Hexagonal Zr3Rh2In3 from first principles

This crystal was modelled from Sc3Rh2In3 (P-62m; itself a constructed crystal) by replacing Sc by Zr.

Structure relaxed by r2SCAN in our DFT code. Relaxed separately: PBEsol (our DFT code) and the machine-learned potential PET-OMAD-S.

Computing times, on virtual CPUs of a shared AMD EPYC server
Method | k-points | One run
r2SCAN (our DFT code) | 6×6×12 | 85 s on 1 CPU
PBEsol (our DFT code) | 6×6×12 | 68 s on 1 CPU
MS2 (VASP) | 6×6×12 | not given
TM (VASP) | 6×6×12 | not given
HSE06 (our DFT code) | 5×5×10 | 75 s on 6 CPUs
HSE12s (our DFT code) | 5×5×10 | 75 s on 6 CPUs
PET-OMAD-S | n/a | under 1 s on 1 CPU
PBEsol+DMFT (w2dynamics) | 12×6×6 | not given
One run is the wall time to compute the 8-atom cell from scratch, at fixed geometry with those k-points, plus any analysis of its bands, orbitals and charges, which differs between methods. DMFT's k-points and times are for primitive cells, which can have fewer atoms, and one run covers its bands and all the iterations of its loop.

The resistivity is only the part that phonons cause in a perfect, ordered crystal, by the Boltzmann equation with harmonic phonons and no thermal expansion. In tests, half of 74 compounds measured 1.1 to 2 times r2SCAN's value, or 1.2 to 2.1 times PBEsol's, in part from their defects. A quarter measured more, carbides often several times as much, and a few about a third less than was computed. The mean over directions is the inverse of the mean conductivity, and is near a polycrystal's value.

The crystal is hexagonal (P-62m). Its primitive cell in POSCAR format:
Zr3Rh2In3
1.0
7.4391 0 0
-3.7196 6.4425 0
0 0 3.3431
Zr Rh In
3 2 3
Direct
0 0.5768 0
0.5768 0 0
0.4232 0.4232 0
0.6667 0.3333 0.5
0.3333 0.6667 0.5
0 0.2325 0.5
0.2325 0 0.5
0.7675 0.7675 0.5

Property | Method and value
Formation energy (eV/atom) | r2SCAN gives −0.702, PBEsol gives −0.633, PET-OMAD-S gives −0.634
Volume per atom (Å³) | r2SCAN gives 20.03, PBEsol gives 19.54, PET-OMAD-S gives 19.49
Resistivity from phonons at 300 K (mean over directions), in μΩ cm | r2SCAN gives 28.3, PBEsol gives 30.4
Bulk modulus (GPa) | PBEsol gives 131, PET-OMAD-S gives 121

It has no band gap in r2SCAN. It has none in HSE06 or HSE12s either. Dynamical mean-field theory (PBEsol+DMFT in w2dynamics; U = 4.5 eV and J = 0.67 eV on Rh d) describes the paramagnet at 600 K. Such results depend on U and J. The paramagnet is a Fermi liquid. It has a mass enhancement of 1.0 and no large unscreened d moment.

At 0 K, r2SCAN finds no imaginary vibration in a supercell of 128 atoms.